Relaxed structures from a DFT study of the reaction Si-H* + HfCp(NMe2)3 → Si-Hf(C5H5)(NMe2)2* + HNMe2 (ligand exchange on a hydrogen-ended surface) on Si(100)-(2×1), with one H on each dimer atom

They can include metastable forms and reference structures, such as a clean host or a free molecule. Learned potentials proposed many of the starting structures, and made any amorphous part.

A slab (C9H40HfN2Si56), relaxed in r2SCAN+rVV10 with the first 32 atoms held:
108
Lattice="10.8715 0 0 0 10.8715 0 0 0 30" pbc="T T F"
H 0.806 0.806 6.006
H 6.239 0.804 6
H 1.912 1.912 6.006
H 7.35 1.914 6
H 3.524 3.524 6.006
H 8.957 3.522 6
H 4.63 4.63 6.006
H 10.068 4.632 6
H 0.804 6.239 6
H 6.242 6.242 6.006
H 7.348 7.348 6.006
H 1.914 7.35 6
H 3.522 8.957 6
H 8.959 8.959 6.006
H 4.632 10.068 6
H 10.066 10.066 6.006
Si 0 0 6.928
Si 5.436 0 6.928
Si 2.718 2.718 6.928
Si 8.154 2.718 6.928
Si 0 5.436 6.928
Si 5.436 5.436 6.928
Si 2.718 8.154 6.928
Si 8.154 8.154 6.928
Si 4.077 1.359 8.287
Si 9.513 1.359 8.287
Si 1.359 4.077 8.287
Si 6.795 4.077 8.287
Si 4.077 6.795 8.287
Si 9.513 6.795 8.287
Si 1.359 9.513 8.287
Si 6.795 9.513 8.287
Si 8.13 0.022 9.644
Si 5.466 2.688 9.641
Si 10.848 2.743 9.643
Si 8.176 5.412 9.647
Si 2.694 5.46 9.64
Si 0.019 8.136 9.643
Si 5.414 8.177 9.645
Si 2.742 10.849 9.648
Si 1.352 1.358 10.917
Si 4.082 4.074 10.902
Si 6.801 6.802 10.922
Si 9.508 9.514 10.923
Si 6.794 1.352 11.09
Si 9.508 4.07 11.089
Si 1.358 6.801 11.075
Si 4.086 9.517 11.089
Si 10.851 0.015 12.239
Si 2.727 2.715 12.216
Si 5.434 5.435 12.218
Si 8.151 8.163 12.251
Si 8.159 2.697 12.496
Si 10.866 5.448 12.47
Si 2.715 8.162 12.475
Si 5.455 10.858 12.507
Si 4.001 1.431 13.722
Si 1.439 4.012 13.682
Si 6.718 4.148 13.706
Si 4.154 6.724 13.706
Si 9.447 6.881 13.732
Si 1.267 9.594 13.706
Si 9.555 1.242 13.771
Si 6.917 9.456 13.774
Si 2.186 0.52 14.916
Si 0.508 2.232 14.892
Si 4.909 3.247 14.914
Si 3.21 4.944 14.918
Si 7.651 5.929 14.924
Si 5.952 7.633 14.922
Si 10.349 8.696 14.94
Si 8.626 10.4 15.141
H 2.501 0.167 16.334
H 0.231 2.662 16.293
H 5.26 2.893 16.323
H 2.832 5.31 16.318
H 8.003 5.525 16.321
H 5.573 7.933 16.333
H 10.852 8.265 16.28
H 5.711 0.479 16.601
H 8.841 2.625 16.673
H 4.589 10.003 16.676
C 5.208 10.663 17.298
C 8.68 2.188 17.646
H 9.465 7.282 17.698
H 7.81 7.893 17.711
H 4.536 0.391 17.931
Hf 8.038 10.63 17.853
H 6.501 2.505 17.965
N 6.17 9.903 18.069
H 10.71 1.474 18.223
C 7.446 2.14 18.338
C 8.74 7.853 18.289
C 9.667 1.598 18.474
H 4.909 8.268 18.49
N 9.244 9.193 18.582
H 0.359 8.526 18.698
C 5.536 9.009 19.007
H 8.538 7.292 19.212
C 10.506 9.111 19.28
H 0.06 10.1 19.442
C 7.66 1.502 19.579
H 6.284 8.472 19.592
C 9.036 1.168 19.662
H 4.885 9.557 19.704
H 6.91 1.301 20.329
H 10.394 8.613 20.254
H 9.508 0.667 20.492

A slab (C9H40HfN2Si56), relaxed in r2SCAN+rVV10 with the first 32 atoms held:
108
Lattice="10.8715 0 0 0 10.8715 0 0 0 30" pbc="T T F"
H 0.806 0.806 6.006
H 6.239 0.804 6
H 1.912 1.912 6.006
H 7.35 1.914 6
H 3.524 3.524 6.006
H 8.957 3.522 6
H 4.63 4.63 6.006
H 10.068 4.632 6
H 0.804 6.239 6
H 6.242 6.242 6.006
H 7.348 7.348 6.006
H 1.914 7.35 6
H 3.522 8.957 6
H 8.959 8.959 6.006
H 4.632 10.068 6
H 10.066 10.066 6.006
Si 0 0 6.928
Si 5.436 0 6.928
Si 2.718 2.718 6.928
Si 8.154 2.718 6.928
Si 0 5.436 6.928
Si 5.436 5.436 6.928
Si 2.718 8.154 6.928
Si 8.154 8.154 6.928
Si 4.077 1.359 8.287
Si 9.513 1.359 8.287
Si 1.359 4.077 8.287
Si 6.795 4.077 8.287
Si 4.077 6.795 8.287
Si 9.513 6.795 8.287
Si 1.359 9.513 8.287
Si 6.795 9.513 8.287
Si 8.13 0.028 9.644
Si 5.464 2.691 9.644
Si 10.846 2.739 9.641
Si 2.696 5.459 9.64
Si 0.019 8.133 9.641
Si 5.411 8.177 9.641
Si 2.746 10.848 9.648
Si 8.175 5.413 9.65
Si 1.352 1.355 10.915
Si 4.08 4.074 10.911
Si 6.793 6.805 10.922
Si 9.51 9.518 10.917
Si 6.8 1.362 11.093
Si 9.503 4.06 11.087
Si 1.356 6.794 11.072
Si 4.094 9.519 11.09
Si 10.867 0 12.238
Si 2.711 2.72 12.218
Si 5.439 5.43 12.228
Si 8.133 8.188 12.237
Si 8.163 2.696 12.518
Si 10.862 5.43 12.462
Si 2.717 8.157 12.464
Si 5.465 10.869 12.507
Si 3.999 1.436 13.702
Si 1.422 4.002 13.708
Si 6.715 4.153 13.74
Si 4.147 6.726 13.695
Si 9.425 6.875 13.675
Si 1.283 9.577 13.712
Si 9.576 1.221 13.769
Si 6.929 9.485 13.796
Si 2.219 0.5 14.921
Si 0.515 2.198 14.922
Si 4.881 3.245 14.918
Si 3.199 4.952 14.916
Si 7.636 5.983 14.913
Si 5.927 7.666 14.907
Si 10.354 8.64 14.902
Si 8.681 10.373 15.17
H 8.628 3.277 16.041
H 10.811 8.103 16.22
H 2.607 0.137 16.322
H 7.459 1.989 16.346
H 0.184 2.557 16.335
H 5.177 2.866 16.329
H 2.832 5.319 16.319
H 8.03 5.686 16.326
H 5.522 7.96 16.313
C 8.013 2.817 16.828
H 7.26 3.547 17.15
H 0.54 9.883 17.395
Hf 8.528 0.363 17.85
N 8.818 2.335 17.929
H 10.167 3.951 17.949
H 5.091 9.575 17.946
H 4.7 1.123 18.154
H 9.449 8.261 18.245
H 6.708 8.931 18.204
C 10.75 10.072 18.226
N 6.569 0.159 18.325
C 6.011 9.708 18.529
H 6.048 2.175 18.618
C 9.492 3.402 18.621
C 5.626 1.178 18.742
C 9.714 9.213 18.682
H 0.56 1.183 18.939
H 8.768 4.128 19.017
C 10.771 0.337 19.054
H 10.076 3.013 19.454
H 5.764 9.532 19.588
H 5.351 1.054 19.8
C 9.1 9.826 19.797
C 9.739 0.202 20.015
H 8.275 9.43 20.368
H 9.482 0.917 20.782
